Relaxed crystal structures

Ti5GeSb2 (I4/mcm), relaxed in r2SCAN:
{"group": "I4/mcm", "cell": {"a": 10.412, "c": 5.177}, "sites": [["Ti", "4b", 0, 0.5, 0.25], ["Ti", "16k", 0.0736, 0.214, 0], ["Ge", "4a", 0, 0, 0.25], ["Sb", "8h", 0.1639, 0.6639, 0]]}

Ti6GeSb (Pm-3), relaxed in r2SCAN:
{"group": "Pm-3", "cell": {"a": 5.147}, "sites": [["Ge", "1a", 0, 0, 0], ["Sb", "1b", 0.5, 0.5, 0.5], ["Ti", "6f", 0.2424, 0, 0.5]]}

Ti6BeGe2 (P-62m), relaxed in r2SCAN:
{"group": "P-62m", "cell": {"a": 6.898, "c": 3.408}, "sites": [["Ti", "3g", 0.2439, 0, 0.5], ["Ti", "3f", 0.5989, 0, 0], ["Ge", "2d", "1/3", "2/3", 0.5], ["Be", "1a", 0, 0, 0]]}

TiRuGe (P-62m), relaxed in r2SCAN:
{"group": "P-62m", "cell": {"a": 6.554, "c": 3.611}, "sites": [["Ru", "3g", 0.2508, 0, 0.5], ["Ti", "3f", 0.5825, 0, 0], ["Ge", "2d", "1/3", "2/3", 0.5], ["Ge", "1a", 0, 0, 0]]}

TiTc2Ge (Fm-3m), relaxed in r2SCAN:
{"group": "Fm-3m", "cell": {"a": 6.112}, "sites": [["Ge", "4a", 0, 0, 0], ["Ti", "4b", 0.5, 0.5, 0.5], ["Tc", "8c", 0.25, 0.25, 0.25]]}

Ti6Ga2Ge (P-62m), relaxed in r2SCAN:
{"group": "P-62m", "cell": {"a": 7.074, "c": 3.411}, "sites": [["Ti", "3g", 0.2677, 0, 0.5], ["Ti", "3f", 0.6046, 0, 0], ["Ga", "2d", "1/3", "2/3", 0.5], ["Ge", "1a", 0, 0, 0]]}

Ti6IrGe (Pm-3), relaxed in r2SCAN:
{"group": "Pm-3", "cell": {"a": 5.019}, "sites": [["Ge", "1a", 0, 0, 0], ["Ir", "1b", 0.5, 0.5, 0.5], ["Ti", "6f", 0.2574, 0, 0.5]]}

Ti6PtGe (Pm-3), relaxed in r2SCAN:
{"group": "Pm-3", "cell": {"a": 5.031}, "sites": [["Ge", "1a", 0, 0, 0], ["Pt", "1b", 0.5, 0.5, 0.5], ["Ti", "6f", 0.2554, 0, 0.5]]}

Ti6CuGe2 (P-62m), relaxed in r2SCAN:
{"group": "P-62m", "cell": {"a": 7.03, "c": 3.353}, "sites": [["Ti", "3g", 0.2574, 0, 0.5], ["Ti", "3f", 0.596, 0, 0], ["Ge", "2d", "1/3", "2/3", 0.5], ["Cu", "1a", 0, 0, 0]]}

Ti6IrGe (F4132), relaxed in r2SCAN:
{"group": "F4_132", "cell": {"a": 10.041}, "sites": [["Ge", "8a", 0, 0, 0], ["Ir", "8b", 0.5, 0.5, 0.5], ["Ti", "48g", 0.125, 0.9957, 0.2543]]}

Ti6PtGe (F4132), relaxed in r2SCAN:
{"group": "F4_132", "cell": {"a": 10.064}, "sites": [["Ge", "8a", 0, 0, 0], ["Pt", "8b", 0.5, 0.5, 0.5], ["Ti", "48g", 0.125, 0.9973, 0.2527]]}

Ti6PtGe (Pm-3), relaxed in PBEsol:
{"group": "Pm-3", "cell": {"a": 4.981}, "sites": [["Ge", "1a", 0, 0, 0], ["Pt", "1b", 0.5, 0.5, 0.5], ["Ti", "6f", 0.2541, 0, 0.5]]}
